Relaxed point defects in MgGeO3 (R3c)

Each is one defect in a periodic cell, named by the atoms that it adds and removes. Nearby atoms may have rearranged, and its site needn't be the most stable one. Unless it was free, the lattice is the bulk crystal's, which may come from another functional.

One O vacancy (Ge16Mg16O47), relaxed in r2SCAN:
79
Lattice="4.9905 8.6437 0 4.9905 -8.6437 0 0 5.7625 -8.7643" pbc="T T T"
Ge 2.49 1.424 -8.71
Ge 7.49 1.443 -8.718
Ge 4.984 5.759 -8.715
Ge 4.859 -2.671 -8.402
O 6.446 0.125 -7.82
O 4.136 1.136 -7.828
O 1.905 2.914 -7.799
O 6.856 2.924 -7.816
O 8.941 4.431 -7.785
O 3.987 4.485 -7.82
O 1.61 5.501 -7.771
O 6.596 5.536 -7.822
O 4.379 7.266 -7.808
O 6.484 8.788 -7.814
O 4.093 9.85 -7.806
Mg 4.979 2.903 -7.132
Mg 2.496 7.183 -7.115
Mg 7.435 7.197 -7.089
Mg 5.002 11.517 -7.116
Ge 2.493 4.325 -6.507
Ge 7.493 4.303 -6.514
Ge 4.977 8.64 -6.506
Ge 5.05 0.108 -6.442
O 5.947 -1.282 -5.679
O 3.41 -0.231 -5.698
O 8.113 5.846 -5.655
O 5.645 1.566 -5.61
O 3.512 3.036 -5.635
O 8.488 3.037 -5.601
O 0.881 4.088 -5.618
O 5.881 4.108 -5.624
O 3.102 5.833 -5.605
O 5.995 7.361 -5.623
O 3.362 8.413 -5.631
O 5.597 10.141 -5.632
Mg 4.994 -2.883 -4.91
Mg 2.492 1.435 -4.933
Mg 7.523 1.447 -4.893
Mg 4.992 5.767 -4.911
Ge 4.999 -5.77 -4.316
Ge 2.484 -1.461 -4.303
Ge 7.514 -1.438 -4.304
Ge 5 2.905 -4.307
O 1.895 0.06 -3.458
O 6.844 0.067 -3.479
O 3.999 1.599 -3.453
O 1.634 2.67 -3.463
O 6.503 5.887 -3.456
O 4.387 -4.255 -3.419
O 6.483 -2.71 -3.444
O 4.104 -1.664 -3.441
O 8.996 1.595 -3.422
O 6.61 2.657 -3.417
O 4.387 4.396 -3.426
O 4.116 6.985 -3.433
Mg 4.982 -0.001 -2.727
Mg 2.501 4.335 -2.742
Mg 7.498 4.312 -2.719
Mg 5.002 8.633 -2.607
Ge 4.987 -2.871 -2.127
Ge 2.5 1.449 -2.137
Ge 7.47 1.425 -2.129
Ge 5.009 5.767 -2.105
O 6.004 -4.15 -1.256
O 8.421 0.154 -1.28
O 5.849 1.219 -1.252
O 0.923 1.254 -1.274
O 5.594 7.222 -1.253
O 3.387 -3.111 -1.222
O 5.606 -1.375 -1.248
O 3.492 0.156 -1.244
O 8.109 2.916 -1.202
O 3.113 2.957 -1.241
O 6.004 4.449 -1.241
O 3.38 5.523 -1.239
Mg 5.035 -5.745 -0.626
Mg 2.431 -1.421 -0.531
Mg 7.508 -1.441 -0.547
Mg 4.985 2.875 -0.534
